Relaxed structures from a DFT study of interstitial H in a stack of amorphous SiO2 between Pt(111) electrodes

They can include metastable forms and reference structures, such as a clean host or a free molecule. Learned potentials proposed many of the starting structures, and made any amorphous part.

A periodic cell (HO76Pt75Si38, net moment 1 μB), relaxed in r2SCAN:
190
Lattice="10.0476 0 0 0.3865 10.0402 0 0.9044 -0.2155 30.2441" pbc="T T T"
Pt 0.263 5.503 0.045
Pt 8.899 0.078 0.15
Pt 4.174 1.402 0.11
Pt 6.799 2.146 0.096
Pt 9.487 2.78 0.087
Pt 5.689 6.773 0.116
Pt 1.128 8.148 0.056
Pt 3.788 8.773 0.083
Pt 6.533 9.485 0.095
Pt 1.502 0.731 0.163
Pt 2.288 3.36 0.233
Pt 7.566 4.792 0.166
Pt 8.413 7.459 0.175
Pt 8.498 1.699 2.296
Pt 10.037 6.939 2.301
Pt 2.706 7.637 2.336
Pt 5.404 8.36 2.344
Pt 3.055 0.286 2.427
Pt 5.773 0.98 2.366
Pt 3.834 2.981 2.416
Pt 6.481 3.667 2.384
Pt 9.234 4.334 2.429
Pt 1.913 4.99 2.382
Pt 4.591 5.658 2.38
Pt 8.107 9.009 2.418
Pt 0.748 9.635 2.429
Pt 1.121 2.307 2.456
Pt 7.279 6.318 2.452
Pt 7.361 0.542 4.58
Pt 5.388 2.542 4.607
Pt 8.102 3.188 4.643
Pt 3.474 4.56 4.644
Pt 1.536 6.562 4.577
Pt 4.23 7.232 4.64
Pt 6.932 7.89 4.64
Pt 9.645 8.506 4.623
Pt 5.024 9.911 4.602
Pt 10.038 1.171 4.673
Pt 2.667 1.845 4.699
Pt 0.764 3.872 4.663
Pt 6.181 5.209 4.715
Pt 8.865 5.864 4.673
Pt 2.283 9.246 4.669
Pt 6.941 2.108 6.842
Pt 3.849 8.794 6.845
Pt 6.549 9.459 6.837
Pt 8.864 0.068 6.858
Pt 4.236 1.427 6.876
Pt 9.654 2.764 6.888
Pt 2.3 3.424 6.896
Pt 5.003 4.114 6.912
Pt 10.438 5.436 6.868
Pt 3.104 6.093 6.912
Pt 8.453 7.418 6.908
Pt 1.133 8.101 6.857
Pt 7.721 4.787 7
Pt 5.772 6.779 6.954
Pt 1.543 0.75 7.069
Pt 5.85 1.034 9.091
Pt 8.473 1.614 9.14
Pt 1.964 5.059 9.134
Pt 2.631 7.656 9.144
Pt 5.387 8.259 9.08
Pt 8.09 9.008 9.148
Pt 2.999 0.246 9.229
Pt 1.118 2.207 9.217
Pt 3.84 2.973 9.154
Pt 6.491 3.634 9.213
Pt 9.119 4.339 9.165
Pt 9.99 6.982 9.16
Pt 0.662 9.583 9.227
Pt 4.573 5.604 9.428
Pt 7.299 6.359 9.419
O 0.49 3.683 10.644
O 4.893 9.603 10.69
Si 5.872 6.127 11.235
O 5.305 7.352 12.145
Si 10.17 3.423 12.203
Si 5.111 8.971 12.175
O 6.45 5.014 12.264
O 9.637 1.925 12.476
O 9.033 4.471 12.661
O 6.503 9.549 12.772
O 1.535 3.531 13.009
O 3.8 9.379 13.019
Si 7.608 4.766 13.37
O 1.083 0.331 13.916
Si 9.744 1.147 13.893
O 8.447 0.195 13.965
O 3.682 4.851 14.143
O 7.748 6.108 14.24
Si 2.719 9.397 14.207
Si 7.269 9.862 14.159
O 7.169 3.488 14.257
Si 2.098 4.362 14.251
O 2.133 7.912 14.412
O 1.047 5.562 14.457
O 6.084 1.087 14.775
O 9.76 2.251 15.102
O 7.229 8.549 15.111
Si 1.106 6.977 15.223
O 9.685 7.621 15.245
Si 6.486 2.527 15.372
Si 8.118 7.217 15.353
O 3.508 9.861 15.533
O 2.434 3.582 15.682
Si 3.943 4.282 15.685
O 5.156 3.267 15.907
O 7.576 2.219 16.535
Si 9.139 2.671 16.549
O 4.053 5.501 16.733
O 1.666 6.744 16.723
O 9.103 4.267 16.847
O 7.825 6.603 16.805
Si 3.629 9.6 17.111
Si 3.096 6.593 17.466
O 3.827 8.034 17.457
O 4.546 0.358 17.628
O 10.006 1.931 17.692
Si 8.211 5.338 17.728
O 1.885 0.112 17.797
O 6.789 4.686 18.177
Si 10.63 0.689 18.506
O 5.722 2.398 18.823
O 9.836 9.615 18.845
Si 5.07 0.946 19.024
O 9.054 5.903 18.976
O 2.836 6.079 18.961
Si 6.113 3.858 19.386
H 9.393 5.307 19.653
O 6.168 -0.033 19.752
O 3.788 1.045 20.037
O 4.751 4.527 19.955
O 0.771 0.993 20.135
Si 3.449 5.423 20.297
Si 9.5 0.045 20.431
O 7.265 3.741 20.516
O 8.265 1.034 20.851
O 2.254 4.564 20.999
Si 6.801 0.421 21.195
O 3.895 6.613 21.273
O 9.646 4.484 21.467
O 9.914 8.86 21.495
Si 4.118 0.68 21.576
O 4.576 9.116 21.726
O 5.619 1.324 21.854
Si 8.135 3.909 21.874
Si 1.077 4.744 22.107
O 7.502 9.339 22.311
Si 4.373 7.666 22.383
O 3.088 1.298 22.628
O 1.171 6.256 22.708
O 7.3 4.955 22.786
Si 8.905 8.68 22.78
O 5.768 7.133 22.98
O 8.444 7.202 23.252
O 1.314 3.742 23.369
Si 7.073 6.361 23.527
O 3.178 7.818 23.484
Si 2.034 6.79 23.985
O 9.674 9.389 24.023
Si 3.277 1.359 24.226
O 3.501 2.919 24.639
O 2.797 5.502 24.628
O 4.435 0.311 24.7
Si 2.257 3.975 24.679
O 1.91 0.908 24.957
O 6.825 6.064 25.099
O 11.074 7.446 25.061
Si 10.087 8.684 25.437
O 4.919 7.752 25.755
O 1.385 3.788 26.029
Si 4.925 9.364 26.006
O 8.683 8.326 26.129
Si 5.903 6.577 26.323
Si 1.806 0.409 26.5
O 10.898 9.57 26.524
O 6.365 9.677 26.678
O 3.579 9.679 26.876
O 5.108 5.348 26.993
Si 7.552 8.687 27.236
O 1.662 1.648 27.514
Si 1.811 3.261 27.502
O 6.822 7.241 27.489
O 3.379 3.65 27.711
Si 4.492 4.671 28.334
O 8.249 9.349 28.498
O 10.903 3.862 28.657
Pt 5.822 3.885 30.069
Pt 3.886 5.922 30.156

A periodic cell (HO76Pt75Si38), relaxed in r2SCAN:
190
Lattice="10.0476 0 0 0.3865 10.0402 0 0.9044 -0.2155 30.2441" pbc="T T T"
Pt 4.172 1.468 0.111
Pt 6.799 2.205 0.086
Pt 9.486 2.845 0.073
Pt 0.27 5.556 0.059
Pt 5.689 6.827 0.131
Pt 1.124 8.204 0.076
Pt 3.792 8.833 0.092
Pt 6.538 9.549 0.089
Pt 8.896 0.14 0.163
Pt 1.502 0.791 0.176
Pt 2.279 3.427 0.233
Pt 7.566 4.851 0.175
Pt 8.418 7.512 0.188
Pt 8.504 1.769 2.291
Pt 10.036 7.003 2.332
Pt 2.712 7.694 2.339
Pt 3.061 0.344 2.435
Pt 5.782 1.032 2.354
Pt 3.837 3.04 2.417
Pt 6.481 3.725 2.39
Pt 9.238 4.398 2.438
Pt 1.919 5.056 2.383
Pt 4.595 5.712 2.384
Pt 5.412 8.411 2.36
Pt 8.114 9.067 2.425
Pt 0.753 9.694 2.448
Pt 1.124 2.37 2.459
Pt 7.282 6.372 2.471
Pt 7.366 0.606 4.583
Pt 5.391 2.601 4.613
Pt 8.104 3.253 4.649
Pt 3.488 4.619 4.65
Pt 1.553 6.622 4.592
Pt 4.251 7.297 4.64
Pt 9.652 8.564 4.648
Pt 5.038 9.973 4.607
Pt 10.042 1.236 4.679
Pt 2.671 1.908 4.705
Pt 0.772 3.939 4.669
Pt 6.189 5.265 4.745
Pt 8.873 5.921 4.706
Pt 6.952 7.949 4.658
Pt 2.295 9.307 4.688
Pt 6.942 2.184 6.85
Pt 8.861 0.126 6.865
Pt 4.241 1.488 6.882
Pt 9.65 2.84 6.892
Pt 2.316 3.49 6.901
Pt 10.459 5.497 6.892
Pt 3.149 6.165 6.908
Pt 1.147 8.154 6.877
Pt 3.875 8.855 6.859
Pt 6.559 9.513 6.853
Pt 5.018 4.174 6.955
Pt 5.799 6.821 6.978
Pt 8.459 7.465 6.952
Pt 1.533 0.817 7.069
Pt 7.729 4.85 7.054
Pt 5.857 1.086 9.085
Pt 8.474 1.66 9.138
Pt 1.996 5.107 9.123
Pt 2.653 7.699 9.149
Pt 5.4 8.267 9.091
Pt 2.983 0.31 9.209
Pt 1.104 2.3 9.219
Pt 3.847 3.02 9.177
Pt 9.129 4.39 9.201
Pt 10.009 7.027 9.193
Pt 8.092 9.048 9.169
Pt 0.665 9.639 9.235
Pt 6.506 3.676 9.288
Pt 4.599 5.624 9.562
Pt 7.325 6.395 9.561
O 4.868 9.658 10.695
O 10.392 3.733 10.79
Si 5.914 6.179 11.35
Si 5.107 9.02 12.14
O 5.258 7.407 12.227
Si 10.05 3.332 12.282
O 9.42 1.852 12.504
O 6.506 5.263 12.626
O 6.537 9.564 12.731
O 8.998 4.374 13.014
O 1.435 3.24 13.083
O 3.885 9.513 13.081
Si 7.52 4.541 13.599
O 1.041 0.259 13.815
Si 9.687 1.028 13.859
O 8.44 0.022 14.064
O 3.76 4.476 14.075
Si 7.262 9.695 14.137
O 6.976 3.175 14.249
Si 2.137 4.147 14.175
O 1.253 5.489 14.223
Si 2.732 9.428 14.172
O 2.222 7.901 14.308
O 9.725 7.399 14.914
O 6.058 0.771 14.98
Si 1.22 6.878 15.005
O 7.218 8.262 14.958
O 9.725 2.082 15.109
O 7.657 5.536 15.068
Si 8.245 7.153 15.433
Si 6.393 2.259 15.464
O 3.368 9.919 15.574
O 2.359 3.502 15.701
Si 3.91 4.081 15.678
O 5.07 3.018 16.002
O 1.658 6.663 16.547
O 7.567 2.119 16.586
Si 9.156 2.492 16.552
O 4.043 5.4 16.609
O 9.139 4.126 16.779
Si 7.906 5.144 16.86
O 8.233 6.725 17.011
Si 3.603 9.542 17.115
Si 3.079 6.515 17.321
O 3.836 7.946 17.297
O 4.536 0.277 17.644
O 10.065 1.839 17.69
O 6.673 4.691 17.75
O 1.892 -0.042 17.922
Si 0.607 0.627 18.586
O 5.722 2.42 18.699
O 2.765 6.038 18.815
Si 5.071 0.971 18.996
O 9.809 9.631 18.955
Si 6.11 3.92 19.121
O 4.793 4.644 19.7
O 6.198 0.054 19.753
O 3.792 1.141 19.991
H 7.58 6.915 20.089
O 0.79 1.026 20.183
O 7.342 3.939 20.159
Si 3.458 5.465 20.16
O 8.348 6.379 20.296
Si 9.486 0.139 20.528
O 8.26 1.153 20.897
O 2.356 4.57 20.942
Si 8.207 4.966 21.096
O 3.935 6.707 21.051
Si 6.794 0.533 21.22
O 9.728 4.449 21.305
Si 4.094 0.747 21.538
O 9.907 8.974 21.599
O 4.575 9.178 21.618
O 5.581 1.419 21.827
Si 1.115 4.737 22.006
Si 4.37 7.71 22.239
O 7.474 9.443 22.329
O 7.392 5.098 22.494
O 3.039 1.311 22.584
O 1.17 6.257 22.592
O 5.77 7.169 22.811
Si 8.864 8.789 22.858
O 1.327 3.751 23.28
O 8.403 7.305 23.299
O 3.174 7.809 23.326
Si 7.054 6.394 23.417
Si 2.027 6.802 23.872
O 9.61 9.498 24.104
Si 3.259 1.367 24.188
O 2.777 5.52 24.535
O 4.432 0.317 24.613
O 3.489 2.93 24.576
Si 2.244 3.987 24.62
O 1.908 0.899 24.929
O 6.715 5.98 24.937
O 11.086 7.505 24.925
Si 10.11 8.7 25.447
O 4.904 7.749 25.626
Si 4.949 9.357 25.916
O 1.385 3.799 25.971
O 8.749 8.244 26.147
Si 5.854 6.544 26.208
Si 1.843 0.413 26.486
O 10.957 9.538 26.535
O 6.414 9.633 26.538
O 3.634 9.696 26.82
O 5.049 5.35 26.914
Si 7.553 8.629 27.182
O 6.8 7.188 27.353
O 1.684 1.665 27.47
Si 1.795 3.285 27.469
O 3.356 3.686 27.684
Si 4.471 4.709 28.304
O 8.185 9.294 28.465
O 10.871 3.879 28.606
Pt 5.816 3.944 30.038
Pt 3.888 5.98 30.123

A periodic cell (O76Pt75Si38, net moment 41.9 μB), relaxed in HSE06:
189
Lattice="10.0476 0 0 0.3865 10.0402 0 0.9044 -0.2155 30.2441" pbc="T T T"
Pt 1.385 0.975 0.139
Pt 4.065 1.675 0.097
Pt 6.737 2.406 0.093
Pt 9.445 3.042 0.052
Pt 7.495 5.038 0.124
Pt 10.268 5.722 0.098
Pt 5.56 6.978 0.141
Pt 8.409 7.741 0.091
Pt 1.046 8.367 0.08
Pt 3.687 9.021 0.101
Pt 6.42 9.807 0.104
Pt 8.755 0.37 0.16
Pt 2.139 3.644 0.157
Pt 5.647 1.155 2.324
Pt 8.371 1.938 2.304
Pt 6.365 3.913 2.339
Pt 4.464 5.901 2.346
Pt 9.823 7.22 2.303
Pt 2.563 7.854 2.328
Pt 2.929 0.527 2.399
Pt 1.004 2.572 2.393
Pt 3.715 3.218 2.362
Pt 9.098 4.579 2.391
Pt 1.776 5.249 2.365
Pt 7.156 6.559 2.411
Pt 5.255 8.557 2.385
Pt 7.958 9.244 2.429
Pt 0.633 9.89 2.386
Pt 4.486 0.086 4.602
Pt 7.19 0.778 4.606
Pt 9.9 1.417 4.609
Pt 2.539 2.082 4.642
Pt 5.258 2.759 4.559
Pt 7.958 3.42 4.613
Pt 0.612 4.105 4.629
Pt 3.335 4.784 4.585
Pt 1.385 6.791 4.571
Pt 4.077 7.436 4.648
Pt 6.803 8.11 4.631
Pt 9.529 8.775 4.602
Pt 2.151 9.47 4.631
Pt 6.032 5.415 4.668
Pt 8.717 6.107 4.658
Pt 8.719 0.284 6.828
Pt 4.11 1.663 6.829
Pt 6.771 2.321 6.84
Pt 9.493 2.985 6.817
Pt 2.165 3.66 6.846
Pt 1.007 8.316 6.832
Pt 3.706 9.009 6.826
Pt 6.412 9.658 6.836
Pt 4.866 4.355 6.872
Pt 10.301 5.663 6.853
Pt 2.97 6.303 6.908
Pt 8.326 7.645 6.894
Pt 1.403 1.009 6.955
Pt 7.601 5.011 6.957
Pt 5.628 7.017 6.951
Pt 2.906 0.486 9.115
Pt 5.674 1.207 9.086
Pt 8.332 1.806 9.076
Pt 0.987 2.446 9.142
Pt 3.719 3.189 9.118
Pt 9.04 4.519 9.144
Pt 1.852 5.252 9.11
Pt 9.889 7.207 9.137
Pt 2.524 7.87 9.123
Pt 5.259 8.537 9.129
Pt 7.993 9.198 9.125
Pt 10.647 9.845 9.127
Pt 6.392 3.816 9.154
Pt 4.504 5.813 9.409
Pt 7.186 6.556 9.36
O 10.304 3.675 10.684
O 5.048 9.606 10.852
Si 5.887 6.137 11.238
Si 10.103 3.366 12.249
O 6.539 5.042 12.249
O 5.313 7.3 12.21
Si 5.228 8.925 12.297
O 9.58 1.874 12.597
O 9.042 4.435 12.834
O 1.543 3.416 12.924
O 6.651 9.37 12.947
O 3.94 9.379 13.168
Si 7.569 4.681 13.449
O 1.183 0.366 13.98
Si 9.804 1.117 14.013
O 3.794 4.624 14.018
Si 2.186 4.239 14.126
O 8.564 0.094 14.174
O 7.086 3.323 14.185
O 1.224 5.509 14.286
Si 2.781 9.38 14.276
Si 7.392 9.706 14.337
O 2.135 7.91 14.376
O 7.631 5.884 14.526
O 6.175 0.913 14.936
Si 1.176 6.871 15.127
O 9.823 2.242 15.209
O 9.716 7.399 15.161
O 7.34 8.402 15.304
Si 6.521 2.41 15.4
Si 8.186 7.039 15.515
O 2.461 3.499 15.587
Si 3.99 4.134 15.593
O 3.49 9.741 15.673
O 5.159 3.103 15.91
O 7.634 2.241 16.563
O 4.099 5.402 16.579
O 1.695 6.594 16.632
Si 9.211 2.592 16.68
O 8.118 6.528 17.049
O 9.233 4.144 17.188
Si 3.637 9.404 17.228
Si 3.104 6.389 17.392
O 3.808 7.829 17.526
O 4.598 0.067 17.752
O 10.023 1.706 17.753
Si 8.221 5.195 17.948
O 1.926 -0.075 17.961
O 6.723 4.572 18.065
Si 0.623 0.531 18.639
O 5.722 2.223 18.693
O 2.817 5.73 18.824
Si 5.126 0.787 19.073
O 9.894 9.472 19.063
Si 6.117 3.666 19.263
O 8.667 5.51 19.494
O 6.261 -0.086 19.87
O 4.812 4.347 19.913
O 3.858 0.997 20.081
O 0.837 0.922 20.243
Si 3.498 5.233 20.195
O 7.323 3.485 20.341
Si 9.575 -0.003 20.617
Si 8.381 4.612 20.844
O 8.345 0.993 20.994
O 2.404 4.363 21.003
O 3.932 6.541 21.018
Si 6.875 0.401 21.315
O 9.818 4.098 21.367
Si 4.174 0.578 21.604
O 9.997 8.862 21.737
O 4.582 9.011 21.651
O 5.645 1.254 21.932
Si 1.18 4.461 22.058
O 7.613 5.269 22.105
Si 4.398 7.521 22.198
O 7.57 9.367 22.483
O 3.182 1.103 22.73
O 1.172 5.972 22.681
O 5.827 7.043 22.739
Si 8.95 8.702 22.994
O 1.455 3.466 23.311
Si 7.14 6.284 23.258
O 3.234 7.536 23.328
O 8.445 7.237 23.453
Si 2.086 6.556 23.896
Si 3.484 1.174 24.306
O 9.711 9.353 24.272
Si 2.341 3.737 24.645
O 2.814 5.286 24.605
O 3.64 2.747 24.679
O 6.702 5.64 24.701
O 4.701 0.198 24.799
O 2.158 0.639 25.047
O 1.163 7.319 24.966
O 5.122 7.572 25.542
Si 10.291 8.515 25.548
O 1.44 3.464 25.953
Si 5.939 6.238 26.017
Si 5.179 9.131 26.004
O 9.005 8.022 26.352
Si 2.092 0.153 26.586
O 11.18 9.319 26.639
O 4.984 5.194 26.811
O 6.614 9.283 26.754
O 3.859 9.396 26.927
O 6.993 6.71 27.147
Si 7.699 8.162 27.268
Si 1.757 3.034 27.48
O 2.005 1.421 27.57
O 3.198 3.724 27.865
Si 4.385 4.774 28.271
O 10.586 3.467 28.406
O 8.136 8.486 28.772
Pt 5.712 4.123 30.07
Pt 3.81 6.148 30.055

A periodic cell (HO76Pt75Si38, net moment 41.7 μB), relaxed in HSE06:
190
Lattice="10.0476 0 0 0.3865 10.0402 0 0.9044 -0.2155 30.2441" pbc="T T T"
Pt 1.383 1.01 0.148
Pt 4.054 1.705 0.092
Pt 6.731 2.432 0.087
Pt 9.44 3.082 0.054
Pt 7.488 5.073 0.121
Pt 10.263 5.759 0.104
Pt 5.553 7.012 0.141
Pt 8.404 7.776 0.099
Pt 1.037 8.404 0.08
Pt 3.683 9.054 0.103
Pt 6.417 9.833 0.105
Pt 8.751 0.408 0.166
Pt 2.125 3.68 0.167
Pt 5.637 1.194 2.32
Pt 8.361 1.975 2.308
Pt 6.356 3.95 2.332
Pt 4.455 5.931 2.345
Pt 9.818 7.257 2.313
Pt 2.556 7.888 2.327
Pt 2.926 0.561 2.4
Pt 0.995 2.607 2.4
Pt 3.709 3.252 2.368
Pt 9.091 4.617 2.389
Pt 1.77 5.285 2.371
Pt 7.148 6.593 2.408
Pt 5.248 8.589 2.382
Pt 7.95 9.281 2.426
Pt 0.625 9.926 2.387
Pt 4.482 0.121 4.598
Pt 7.185 0.813 4.596
Pt 9.894 1.455 4.606
Pt 2.534 2.119 4.639
Pt 5.251 2.796 4.554
Pt 7.951 3.461 4.602
Pt 0.605 4.145 4.628
Pt 3.33 4.823 4.588
Pt 1.379 6.829 4.572
Pt 4.073 7.474 4.644
Pt 6.797 8.148 4.629
Pt 9.523 8.81 4.599
Pt 2.147 9.505 4.627
Pt 6.027 5.455 4.668
Pt 8.709 6.145 4.658
Pt 8.71 0.322 6.816
Pt 4.106 1.701 6.822
Pt 6.772 2.368 6.814
Pt 9.482 3.027 6.81
Pt 2.159 3.698 6.842
Pt 1 8.356 6.827
Pt 3.702 9.046 6.82
Pt 6.408 9.7 6.831
Pt 1.387 1.047 6.93
Pt 4.86 4.392 6.87
Pt 10.298 5.704 6.851
Pt 2.968 6.343 6.902
Pt 5.623 7.054 6.947
Pt 8.317 7.686 6.896
Pt 7.594 5.054 6.951
Pt 2.897 0.53 9.091
Pt 5.663 1.254 9.069
Pt 8.319 1.852 9.065
Pt 0.98 2.482 9.12
Pt 3.71 3.224 9.114
Pt 9.039 4.558 9.132
Pt 1.841 5.293 9.104
Pt 9.884 7.25 9.137
Pt 2.519 7.913 9.116
Pt 5.252 8.588 9.122
Pt 7.984 9.244 9.121
Pt 10.637 9.887 9.118
Pt 6.387 3.855 9.151
Pt 4.49 5.849 9.407
Pt 7.19 6.596 9.368
O 10.304 3.689 10.716
O 5.045 9.569 10.895
Si 5.9 6.112 11.207
Si 10.1 3.33 12.244
O 6.547 5.012 12.255
O 5.344 7.242 12.251
Si 5.26 8.863 12.295
O 9.56 1.838 12.601
O 9.061 4.385 12.908
O 1.53 3.329 12.968
O 6.691 9.315 12.954
O 4.012 9.335 13.236
Si 7.564 4.638 13.434
O 1.2 0.315 13.955
Si 9.823 1.064 13.985
O 3.817 4.531 14.027
Si 2.202 4.171 14.126
O 8.589 0.045 14.204
O 7.068 3.291 14.203
O 1.276 5.469 14.287
Si 2.814 9.357 14.276
Si 7.413 9.666 14.328
O 2.188 7.88 14.425
O 7.631 5.819 14.565
O 6.195 0.86 14.961
Si 1.214 6.829 15.116
O 9.749 7.352 15.141
O 9.848 2.168 15.219
O 7.368 8.369 15.323
Si 6.519 2.364 15.396
Si 8.214 7.012 15.463
O 2.463 3.46 15.617
Si 3.998 4.069 15.601
O 3.458 9.769 15.702
O 5.166 3.044 15.96
O 7.635 2.224 16.579
O 4.119 5.349 16.584
O 1.694 6.543 16.646
Si 9.224 2.496 16.666
O 8.182 6.505 17.037
O 9.265 4.064 17.22
Si 3.646 9.371 17.227
Si 3.123 6.351 17.369
O 3.832 7.791 17.493
O 4.608 0.03 17.767
O 10.016 1.629 17.768
Si 8.202 5.12 17.803
O 2.33 9.889 18.019
O 6.731 4.562 18.07
Si 0.632 0.466 18.656
O 5.747 2.187 18.728
O 2.842 5.71 18.821
Si 5.133 0.742 19.088
O 9.905 9.401 19.094
Si 6.121 3.635 19.257
O 8.659 5.554 19.486
H 9.272 6.301 19.553
O 6.275 -0.13 19.88
O 4.866 4.358 19.931
O 3.867 0.967 20.09
Si 3.536 5.244 20.194
O 0.823 0.893 20.254
O 7.401 3.496 20.274
Si 9.569 -0.031 20.637
O 8.34 0.972 21.003
O 2.457 4.355 21.002
Si 8.39 4.533 20.969
O 3.957 6.562 20.995
Si 6.872 0.368 21.33
O 9.889 4.138 21.3
Si 4.181 0.573 21.624
O 9.971 8.812 21.727
O 4.627 9.007 21.682
O 5.66 1.261 21.915
Si 1.25 4.462 22.071
O 7.622 5.192 22.18
Si 4.423 7.512 22.211
O 7.566 9.345 22.5
O 3.177 1.108 22.722
O 1.203 5.979 22.653
O 5.855 6.988 22.703
Si 8.949 8.684 23.019
O 1.453 3.452 23.299
Si 7.138 6.264 23.326
O 3.256 7.511 23.323
O 8.46 7.2 23.424
Si 2.099 6.55 23.909
Si 3.467 1.159 24.314
O 9.726 9.351 24.261
O 2.799 5.263 24.594
O 3.621 2.734 24.672
Si 2.318 3.714 24.672
O 6.708 5.635 24.747
O 4.696 0.188 24.764
O 1.159 7.323 24.94
O 2.142 0.606 25.029
O 5.141 7.576 25.515
Si 10.293 8.514 25.56
O 1.369 3.43 25.921
Si 5.189 9.134 25.994
Si 5.932 6.252 26.075
O 8.984 8.004 26.295
Si 2.092 0.153 26.593
O 11.182 9.309 26.64
O 6.63 9.305 26.705
O 4.976 5.213 26.831
O 3.863 9.393 26.899
O 6.993 6.749 27.173
Si 7.712 8.198 27.272
O 2.018 1.436 27.534
Si 1.727 3.046 27.477
O 3.157 3.783 27.736
Si 4.338 4.772 28.295
O 10.534 3.439 28.371
O 8.2 8.58 28.725
Pt 3.795 6.179 30.046
Pt 5.701 4.142 30.06

A periodic cell (HO76Pt75Si38, net moment 40.6 μB), relaxed in HSE06:
190
Lattice="10.0476 0 0 0.3865 10.0402 0 0.9044 -0.2155 30.2441" pbc="T T T"
Pt 4.163 1.454 0.135
Pt 6.799 2.193 0.148
Pt 9.493 2.822 0.103
Pt 0.27 5.504 0.071
Pt 5.696 6.84 0.116
Pt 1.099 8.171 0.11
Pt 3.754 8.84 0.121
Pt 6.515 9.513 0.124
Pt 8.847 0.11 0.181
Pt 1.461 0.778 0.167
Pt 2.274 3.418 0.213
Pt 7.555 4.838 0.152
Pt 8.448 7.491 0.173
Pt 8.482 1.738 2.315
Pt 9.996 6.983 2.329
Pt 5.377 8.405 2.343
Pt 3.032 0.357 2.433
Pt 5.747 1.013 2.41
Pt 1.104 2.383 2.44
Pt 3.809 3.046 2.411
Pt 6.469 3.716 2.376
Pt 9.202 4.378 2.429
Pt 1.893 5.051 2.401
Pt 4.572 5.726 2.381
Pt 7.259 6.359 2.435
Pt 2.678 7.691 2.375
Pt 8.085 9.041 2.447
Pt 0.734 9.706 2.417
Pt 7.321 0.584 4.621
Pt 5.365 2.588 4.6
Pt 3.446 4.622 4.637
Pt 1.491 6.62 4.597
Pt 6.917 7.933 4.627
Pt 9.64 8.605 4.64
Pt 4.984 9.938 4.614
Pt 10.004 1.233 4.652
Pt 2.645 1.902 4.678
Pt 8.063 3.225 4.651
Pt 0.722 3.926 4.662
Pt 6.154 5.239 4.677
Pt 8.83 5.923 4.662
Pt 4.194 7.271 4.655
Pt 2.249 9.302 4.66
Pt 9.614 2.805 6.85
Pt 3.804 8.829 6.839
Pt 6.514 9.476 6.843
Pt 8.829 0.117 6.875
Pt 4.212 1.465 6.858
Pt 6.88 2.126 6.874
Pt 2.275 3.476 6.868
Pt 4.974 4.157 6.877
Pt 10.395 5.488 6.865
Pt 3.055 6.118 6.937
Pt 5.728 6.838 6.93
Pt 8.432 7.47 6.892
Pt 1.112 8.144 6.858
Pt 1.535 0.822 7.03
Pt 7.701 4.83 6.962
Pt 5.804 1.052 9.101
Pt 8.455 1.637 9.114
Pt 3.824 3.007 9.137
Pt 9.119 4.371 9.14
Pt 1.935 5.065 9.134
Pt 2.596 7.674 9.139
Pt 5.352 8.315 9.092
Pt 8.088 9.035 9.144
Pt 3.004 0.288 9.192
Pt 1.103 2.273 9.178
Pt 6.485 3.663 9.163
Pt 9.964 7.035 9.152
Pt 0.691 9.658 9.17
Pt 7.272 6.394 9.333
Pt 4.571 5.64 9.368
O 10.506 3.675 10.634
O 4.911 9.567 10.709
Si 5.889 6.111 11.176
O 5.315 7.303 12.12
Si 10.177 3.406 12.193
O 6.495 4.997 12.189
Si 5.143 8.921 12.178
O 9.649 1.908 12.476
O 9.052 4.453 12.674
O 6.546 9.471 12.774
O 1.551 3.51 12.981
O 3.85 9.335 13.046
Si 7.61 4.754 13.337
O 8.489 0.145 13.948
O 1.126 0.325 13.891
Si 9.773 1.117 13.883
O 3.71 4.808 14.113
O 7.158 3.48 14.222
Si 2.126 4.333 14.22
O 7.729 6.096 14.21
Si 2.742 9.372 14.205
Si 7.311 9.818 14.15
O 1.088 5.537 14.431
O 2.121 7.901 14.387
O 6.125 1.058 14.727
O 9.773 2.203 15.102
O 7.269 8.526 15.129
Si 1.127 6.944 15.206
O 9.695 7.553 15.246
Si 6.5 2.5 15.332
Si 8.125 7.17 15.346
O 2.456 3.554 15.649
O 3.506 9.815 15.55
Si 3.964 4.245 15.655
O 5.166 3.222 15.877
O 7.579 2.193 16.501
Si 9.146 2.615 16.547
O 4.077 5.468 16.697
O 1.703 6.716 16.697
O 7.827 6.526 16.782
O 9.123 4.202 16.875
Si 3.636 9.554 17.125
Si 3.124 6.548 17.447
O 3.851 7.99 17.468
O 4.543 0.325 17.646
O 9.991 1.843 17.681
Si 8.226 5.286 17.731
O 1.889 0.049 17.811
O 6.812 4.637 18.204
Si 10.629 0.621 18.511
O 5.738 2.357 18.855
O 2.858 6.008 18.93
O 9.85 9.541 18.869
Si 5.079 0.906 19.039
O 9.074 5.878 18.96
Si 6.129 3.819 19.412
H 9.393 5.303 19.661
O 6.175 -0.08 19.756
O 4.766 4.49 19.969
O 0.772 0.941 20.133
O 3.804 0.995 20.057
Si 3.462 5.39 20.285
Si 9.512 -0.011 20.446
O 7.269 3.718 20.553
O 8.278 0.977 20.853
O 2.268 4.548 21.004
Si 6.816 0.369 21.195
O 3.903 6.605 21.231
O 9.664 4.452 21.472
O 9.928 8.821 21.527
Si 4.146 0.637 21.592
O 4.606 9.078 21.759
O 5.645 1.28 21.856
Si 8.163 3.865 21.895
Si 1.092 4.715 22.112
O 7.51 9.29 22.31
Si 4.391 7.614 22.374
O 3.126 1.273 22.639
O 1.176 6.221 22.721
O 7.352 4.893 22.845
Si 8.907 8.643 22.801
O 5.775 7.043 22.962
O 8.441 7.172 23.28
O 1.331 3.713 23.372
Si 7.084 6.309 23.549
O 3.201 7.756 23.477
Si 2.04 6.759 23.991
O 9.658 9.365 24.046
Si 3.314 1.352 24.233
O 3.518 2.912 24.643
O 4.477 0.32 24.715
Si 2.259 3.947 24.69
O 2.784 5.476 24.654
O 1.951 0.894 24.961
O 6.823 6.034 25.121
O 1.043 7.441 25.058
Si 10.109 8.676 25.454
O 4.96 7.758 25.751
O 1.389 3.745 26.034
Si 4.965 9.364 26.009
O 8.729 8.323 26.188
Si 5.916 6.575 26.343
Si 1.851 0.397 26.501
O 10.941 9.564 26.521
O 6.402 9.677 26.679
O 3.619 9.662 26.876
O 5.1 5.377 27.041
Si 7.573 8.688 27.263
O 1.729 1.627 27.525
Si 1.803 3.245 27.52
O 6.841 7.244 27.499
O 3.351 3.704 27.758
Si 4.467 4.718 28.382
O 8.223 9.355 28.545
O 10.858 3.811 28.653
Pt 5.803 3.949 30.125
Pt 3.889 5.981 30.198
